Relaxed structures from a DFT study of H at the coincidence interface of Rh(111) with Ti(0001)

They can include metastable forms and reference structures, such as a clean host or a free molecule. Learned potentials proposed many of the starting structures, and made any amorphous part.

A slab (HRh96Ti52, net moment 16.4 μB), relaxed in r2SCAN with the first 29 atoms held:
149
Lattice="10.749 0 0 -5.3745 9.3089 0 0 0 32.92" pbc="T T F"
Ti 9.1 0.612 13.345
Ti -0.865 3.447 13.334
Ti 2.001 4.011 13.334
Ti 4.849 4.749 13.345
Ti 0.08 6.211 13.334
Ti 5.78 7.66 13.281
Ti -1.983 8.309 13.345
Ti 1.156 1.181 13.366
Ti 4.026 1.808 13.354
Ti 6.964 2.796 13.354
Ti -2.893 5.595 13.366
Ti 2.954 6.894 13.366
Ti 0.976 9.066 13.354
Rh -0.889 2.148 15.394
Rh 1.826 2.3 15.398
Rh -2.259 4.455 15.398
Rh 0.405 4.557 15.369
Rh 3.139 4.639 15.394
Rh 5.879 4.569 15.435
Rh -3.647 6.913 15.39
Rh -1.033 6.882 15.394
Rh 1.649 6.914 15.398
Rh 4.472 6.888 15.39
Rh 3.054 9.119 15.435
Rh -4.983 9.178 15.39
Rh -2.342 9.291 15.435
Rh 7.153 2.127 15.521
Rh 4.511 2.305 15.521
Rh 0.302 9.237 15.521
Ti 10.729 0.024 6.503
Ti 2.887 0.735 6.499
Ti 5.777 1.454 6.528
Ti 8.658 2.18 6.524
Ti 0.809 2.888 6.526
Ti 3.707 3.585 6.525
Ti 6.6 4.317 6.499
Ti -1.247 5.039 6.525
Ti 1.646 5.743 6.525
Ti 4.54 6.457 6.504
Ti -3.311 7.19 6.504
Ti -0.408 7.904 6.525
Ti 2.471 8.619 6.499
Ti 9.084 0.505 8.677
Ti 1.242 1.201 8.671
Ti 4.117 1.907 8.696
Ti 7.001 2.665 8.696
Ti -0.843 3.361 8.694
Ti 2.061 4.076 8.695
Ti 4.946 4.79 8.677
Ti -2.922 5.509 8.671
Ti -0.01 6.232 8.694
Ti 2.888 6.96 8.672
Ti 5.777 7.66 8.667
Ti -2.072 8.374 8.676
Ti 0.841 9.098 8.696
Ti 10.714 0.035 11.051
Ti 2.833 0.719 11.065
Ti 5.779 1.454 11.115
Ti 8.637 2.177 11.088
Ti 0.797 2.865 11.091
Ti 3.724 3.568 11.088
Ti 6.616 4.372 11.065
Ti -1.258 5.063 11.091
Ti 1.674 5.743 11.091
Ti 4.541 6.437 11.051
Ti -3.292 7.199 11.051
Ti -0.398 7.926 11.088
Ti 2.514 8.579 11.065
Rh 8.499 1.43 17.714
Rh 0.43 1.468 17.683
Rh 3.104 1.491 17.711
Rh -0.917 3.767 17.691
Rh 1.753 3.805 17.69
Rh 4.444 3.82 17.715
Rh 7.153 3.753 17.712
Rh -2.28 6.082 17.683
Rh 0.385 6.098 17.69
Rh 3.071 6.122 17.683
Rh 5.794 6.108 17.683
Rh -3.629 8.447 17.683
Rh -0.973 8.421 17.715
Rh 1.713 8.425 17.711
Rh 4.431 8.426 17.683
Rh 5.782 1.454 17.75
Rh 1.757 0.68 19.88
Rh 4.432 0.68 19.9
Rh 7.126 0.672 19.9
Rh 9.826 0.668 19.879
Rh 0.417 3.003 19.881
Rh 3.102 3.02 19.888
Rh 5.787 3.008 19.9
Rh 8.479 2.991 19.888
Rh -0.944 5.326 19.881
Rh 1.748 5.342 19.881
Rh 4.44 5.349 19.879
Rh 7.124 5.326 19.88
Rh -2.296 7.653 19.879
Rh 0.39 7.659 19.888
Rh 3.089 7.664 19.88
Rh 5.782 7.66 19.877
Rh -0.93 2.231 22.08
Rh 1.751 2.231 22.08
Rh 4.437 2.232 22.093
Rh 7.13 2.23 22.093
Rh -2.278 4.557 22.08
Rh 0.408 4.557 22.079
Rh 3.092 4.561 22.08
Rh 5.782 4.562 22.085
Rh -3.624 6.884 22.084
Rh -0.938 6.879 22.079
Rh 1.751 6.882 22.08
Rh 4.439 6.885 22.083
Rh -4.966 9.211 22.084
Rh -2.283 9.209 22.085
Rh 0.406 9.208 22.093
Rh 3.1 9.209 22.085
Rh 0.408 1.452 24.265
Rh 3.095 1.453 24.265
Rh 5.781 1.454 24.274
Rh 8.468 1.452 24.263
Rh -0.939 3.779 24.263
Rh 1.752 3.781 24.262
Rh 4.438 3.782 24.263
Rh 7.122 3.78 24.264
Rh -2.283 6.108 24.265
Rh 0.405 6.111 24.263
Rh 3.094 6.111 24.265
Rh 5.78 6.109 24.265
Rh -3.625 8.435 24.266
Rh -0.939 8.437 24.263
Rh 1.75 8.438 24.264
Rh 4.438 8.436 24.266
Rh 1.755 0.678 26.419
Rh 9.819 0.68 26.419
Rh 0.412 3.006 26.416
Rh 3.085 3.014 26.413
Rh 8.485 3.013 26.414
Rh -0.933 5.331 26.416
Rh 1.753 5.333 26.416
Rh 4.439 5.335 26.419
Rh 7.128 5.333 26.419
Rh 0.411 7.644 26.413
Rh -2.276 7.657 26.419
Rh 3.099 7.661 26.42
Rh 5.786 7.66 26.419
Rh 4.419 0.664 26.454
Rh 7.154 0.664 26.454
Rh 5.784 3.035 26.455
H 5.787 1.456 27.394
